Relaxed structures: Fm-3m Na2S(111) on F-43m GaAs(111)A

3 cells of Na2S(111) on 4 of GaAs(111)A, with [11-2] along [10-1]; the film is strained by +0.7% and +0.7% in the plane and −0.4% along its normal. The learned potential PET-MAD placed the film on the substrate, for up to three pairs of terminations. DFT then relaxed up to 6 Å on each side of the interface, with the rest of the substrate held and the rest of the film rigid, and the same atoms of each slab alone.

The interface (28 As, 28 Ga, 30 Na and 15 S atoms), relaxed in r2SCAN+rVV10:
101
Lattice="7.9899 0 0 3.9949 6.9194 0 0 0 53.76" pbc="T T F"
Ga 7.988 0.003 6.949
As 3.997 2.302 7.815
As 7.989 2.205 8.24
As 5.909 5.815 8.229
As 10.079 5.814 8.235
Ga 3.997 0.145 8.897
Ga 2.13 3.381 8.892
Ga 5.86 3.387 8.896
Ga 4.004 6.919 9.458
As 5.996 3.461 11.425
As 9.984 3.462 11.422
As 7.991 6.913 11.424
As 3.994 6.918 11.76
Ga 1.998 1.153 12.313
Ga 5.992 1.153 12.313
Ga 3.995 4.613 12.313
Ga 7.99 4.613 12.313
As 1.998 1.153 14.76
As 5.992 1.153 14.76
As 3.995 4.613 14.76
As 7.99 4.613 14.76
Ga 3.995 2.307 15.575
Ga 7.99 2.307 15.575
Ga 5.992 5.766 15.575
Ga 9.987 5.766 15.575
As 3.995 2.307 18.021
As 7.99 2.307 18.021
As 5.992 5.766 18.021
As 9.987 5.766 18.021
Ga 0 0 18.837
Ga 3.995 0 18.837
Ga 1.998 3.46 18.837
Ga 5.992 3.46 18.837
As 0 0 21.283
As 3.995 0 21.283
As 1.998 3.46 21.283
As 5.992 3.46 21.283
Ga 1.998 1.153 22.099
Ga 5.992 1.153 22.099
Ga 3.995 4.613 22.099
Ga 7.99 4.613 22.099
As 2.017 1.093 24.534
As 3.921 4.635 24.54
As 8.014 4.626 24.547
As 6.073 1.211 24.551
Ga 4.005 2.302 25.25
Ga 8.114 2.342 25.43
Ga 5.966 5.686 25.354
Ga 9.939 5.851 25.448
As 4.01 2.25 27.732
As 5.678 5.628 27.788
As 8.324 2.164 27.902
As 10.058 6.116 27.893
Ga 6.234 3.305 27.964
Ga 2.198 3.78 28.393
Ga 7.728 6.737 28.384
Na 4.057 6.897 29.818
Na 8.049 4.293 30.295
Na 4.302 2.116 30.526
S 2.747 4.257 30.983
S 7.003 6.727 30.972
S 6.814 2.126 31.329
Na 1.461 1.985 32.004
Na 5.469 4.511 31.977
Na 9.631 6.647 31.997
Na 2.835 4.322 33.883
Na 6.923 6.691 33.886
Na 6.837 2.098 33.993
S 1.552 2.044 34.824
S 5.507 4.419 34.801
S 9.536 6.651 34.823
Na 4.199 2.066 35.754
Na 8.194 4.373 35.754
Na 4.199 6.679 35.754
Na 1.536 2.066 37.619
Na 5.531 4.372 37.619
Na 9.526 6.679 37.619
S 4.2 2.066 38.549
S 8.195 4.373 38.549
S 4.2 6.679 38.549
Na 6.863 2.066 39.478
Na 2.868 4.373 39.478
Na 6.863 6.679 39.478
Na 4.199 2.066 41.344
Na 8.194 4.372 41.344
Na 4.199 6.679 41.344
S 6.863 2.066 42.274
S 2.868 4.373 42.274
S 6.863 6.679 42.274
Na 1.529 2.063 43.197
Na 5.524 4.369 43.197
Na 9.519 6.676 43.197
Na 6.872 2.071 45.05
Na 2.877 4.378 45.05
Na 6.872 6.684 45.05
S 1.542 2.067 46.019
S 5.537 4.374 46.019
S 9.532 6.68 46.019
Na 4.203 2.066 46.859
Na 8.198 4.372 46.859
Na 4.203 6.679 46.859

The strained slab of Fm-3m Na2S(111) alone (30 Na and 15 S atoms), relaxed in r2SCAN+rVV10:
45
Lattice="7.9899 0 0 3.9949 6.9194 0 0 0 30.24" pbc="T T F"
Na 4.212 2.075 6.836
Na 8.208 4.383 6.827
Na 4.212 6.689 6.833
S 6.875 2.074 7.656
S 2.88 4.378 7.662
S 6.88 6.685 7.661
Na 1.543 2.068 8.619
Na 5.544 4.379 8.615
Na 9.54 6.684 8.623
Na 6.869 2.076 10.472
Na 2.875 4.379 10.471
Na 6.87 6.686 10.471
S 1.543 2.074 11.395
S 5.54 4.381 11.395
S 9.535 6.689 11.396
Na 4.208 2.074 12.308
Na 8.203 4.381 12.308
Na 4.208 6.687 12.308
Na 1.544 2.074 14.174
Na 5.539 4.381 14.174
Na 9.534 6.687 14.174
S 4.208 2.074 15.104
S 8.203 4.381 15.104
S 4.208 6.687 15.104
Na 6.871 2.074 16.033
Na 2.876 4.381 16.033
Na 6.871 6.687 16.033
Na 4.207 2.074 17.899
Na 8.203 4.381 17.899
Na 4.207 6.687 17.899
S 6.871 2.074 18.828
S 2.876 4.381 18.828
S 6.871 6.687 18.828
Na 1.538 2.071 19.752
Na 5.533 4.377 19.752
Na 9.527 6.684 19.752
Na 6.88 2.08 21.604
Na 2.885 4.386 21.604
Na 6.88 6.693 21.604
S 1.55 2.076 22.574
S 5.545 4.382 22.574
S 9.54 6.689 22.574
Na 4.212 2.074 23.413
Na 8.207 4.381 23.413
Na 4.212 6.687 23.413

The interface (28 As, 28 Ga, 30 Na and 15 S atoms), relaxed in r2SCAN+rVV10:
101
Lattice="7.9899 0 0 3.9949 6.9194 0 0 0 53.76" pbc="T T F"
As 4.051 2.331 6.698
As 7.944 2.33 6.7
As 5.997 5.704 6.695
Ga 0.418 0.232 7.797
Ga 3.59 0.231 7.794
Ga 2.004 2.982 7.794
Ga 5.997 3.459 7.775
As 5.994 3.458 10.229
As 9.989 3.481 10.203
As 8.008 6.909 10.207
As 11.969 6.908 10.206
Ga 1.998 1.155 11.031
Ga 5.993 1.17 11.027
Ga 4.011 4.605 11.028
Ga 7.975 4.605 11.027
As 1.998 1.153 13.485
As 5.992 1.153 13.485
As 3.995 4.613 13.485
As 7.99 4.613 13.485
Ga 3.995 2.307 14.3
Ga 7.99 2.307 14.3
Ga 5.992 5.766 14.3
Ga 9.987 5.766 14.3
As 3.995 2.307 16.747
As 7.99 2.307 16.747
As 5.992 5.766 16.747
As 9.987 5.766 16.747
Ga 0 0 17.562
Ga 3.995 0 17.562
Ga 1.998 3.46 17.562
Ga 5.992 3.46 17.562
As 0 0 20.009
As 3.995 0 20.009
As 1.998 3.46 20.009
As 5.992 3.46 20.009
Ga 1.998 1.153 20.824
Ga 5.992 1.153 20.824
Ga 3.995 4.613 20.824
Ga 7.99 4.613 20.824
As 1.998 1.153 23.27
As 5.992 1.153 23.27
As 3.995 4.613 23.27
As 7.99 4.613 23.27
Ga 7.986 2.31 23.93
Ga 3.997 2.318 24.085
Ga 5.988 5.758 24.098
Ga 10.01 5.753 24.233
As 7.83 2.322 26.323
As 3.892 2.154 26.546
As 6.123 5.894 26.57
Ga 5.815 3.545 26.787
As 9.997 5.753 26.775
Ga 9.851 3.299 27.282
Ga 0.113 0.093 27.376
Ga 4.047 0.011 27.952
As 8.633 1.825 29.2
Na 5.945 1.118 30.01
Na 6.817 5.624 30.309
Na 2.817 3.609 30.364
S 1.524 1.123 31.263
S 5.324 3.486 31.35
S 9.377 5.704 31.441
Na 7.981 3.376 32.172
Na 4.005 5.809 32.227
Na 4.139 1.126 32.325
Na 5.36 3.475 34.126
Na 1.374 1.154 34.196
Na 9.364 5.703 34.16
S 4.024 1.137 35.073
S 8.024 3.418 35.054
S 4.051 5.772 35.062
Na 6.699 1.135 35.995
Na 2.704 3.441 35.995
Na 6.699 5.748 35.995
Na 4.035 1.135 37.861
Na 8.03 3.441 37.861
Na 4.035 5.748 37.861
S 6.699 1.135 38.791
S 2.704 3.442 38.791
S 6.699 5.748 38.791
Na 1.372 1.135 39.72
Na 5.367 3.441 39.72
Na 9.362 5.748 39.72
Na 6.699 1.135 41.586
Na 2.704 3.441 41.586
Na 6.699 5.748 41.586
S 1.373 1.135 42.516
S 5.368 3.442 42.516
S 9.363 5.748 42.516
Na 4.029 1.131 43.439
Na 8.024 3.438 43.439
Na 4.029 5.744 43.439
Na 1.382 1.14 45.291
Na 5.377 3.447 45.291
Na 9.372 5.753 45.291
S 4.042 1.136 46.261
S 8.037 3.443 46.261
S 4.042 5.749 46.261
Na 6.703 1.135 47.1
Na 2.708 3.441 47.1
Na 6.703 5.748 47.1
